Relaxed point defects in Ga4SiO8 (C2/m)

Each is one defect in a periodic cell, named by the atoms that it adds and removes. Nearby atoms may have rearranged, and its site needn't be the most stable one. Unless it was free, the lattice is the bulk crystal's, which may come from another functional.

One interstitial Li atom (Ga24LiO48Si6, charge +1), loosely relaxed in r2SCAN:
79
Lattice="-6.1473 7.3555 0.0017 5.4975 2.9422 -7.5138 -6.7971 0 -7.5104" pbc="T T T"
O -2.384 4.391 -14.5
O -0.546 2.942 -13.46
Ga -3.286 4.432 -12.878
Ga -3.289 7.358 -12.926
O -4.352 5.892 -12.78
O -4.337 8.832 -12.743
Ga -6.242 5.89 -12.321
Ga -6.238 8.819 -12.342
O -2.048 4.412 -11.507
O -2.05 7.358 -11.516
O -8.187 8.828 -11.498
O 0.079 2.947 -11.029
O -6.01 4.399 -10.982
O -6.008 7.367 -10.97
Ga -1.847 2.943 -10.158
Ga -1.821 5.885 -10.162
Ga -7.958 7.353 -10.156
O -3.733 2.945 -9.736
Ga 1.273 2.948 -9.679
O -3.717 5.886 -9.714
O -9.856 7.358 -9.695
Ga -4.773 1.468 -9.569
Ga -4.783 4.423 -9.563
Ga -4.764 7.363 -9.558
O -3.723 8.874 -9.586
O -1.323 4.404 -9.053
O -7.492 5.879 -9.051
O -7.462 8.837 -9.05
O -7.523 2.937 -9.049
O -1.385 7.363 -9.039
O -5.746 1.461 -8.002
O 0.495 2.946 -7.993
O -5.733 4.405 -7.99
O 0.42 5.902 -7.997
O -5.718 7.343 -7.984
Li 2.941 2.851 -7.759
Si -6.808 2.958 -7.498
Si -0.62 4.42 -7.49
Si -6.778 5.883 -7.492
Si -0.648 7.343 -7.5
Si -12.878 7.36 -7.492
Si -6.769 8.816 -7.485
O -1.662 2.939 -7
O -7.854 4.416 -6.997
O -1.694 5.876 -6.995
O -7.838 7.361 -6.996
O -1.738 8.852 -6.984
O 0.103 1.466 -5.938
O -6.094 2.938 -5.94
O 0.101 4.418 -5.942
O -6.072 5.878 -5.929
O 0.062 7.366 -5.942
Ga -2.635 2.943 -5.432
O 2.453 2.935 -5.444
Ga -2.637 5.874 -5.413
Ga -8.786 7.36 -5.425
Ga -2.625 8.803 -5.352
O -3.693 1.475 -5.252
O -3.7 4.407 -5.28
O -3.691 7.344 -5.247
Ga -5.596 1.484 -4.835
Ga 0.562 2.942 -4.823
Ga -5.589 4.41 -4.812
Ga -5.588 7.348 -4.813
O -1.397 2.939 -4.018
O -1.38 5.887 -4.015
O -7.548 7.359 -4.004
O 0.777 1.469 -3.461
O -5.373 2.938 -3.46
O -5.385 5.89 -3.446
Ga -1.181 1.477 -2.68
Ga -1.176 4.413 -2.668
Ga -7.322 5.882 -2.674
O -3.07 4.411 -2.216
O -3.08 1.436 -2.111
Ga -4.12 2.941 -2.056
Ga -4.115 5.884 -2.062
O -6.94 7.358 -1.49
O -5.097 5.9 -0.494
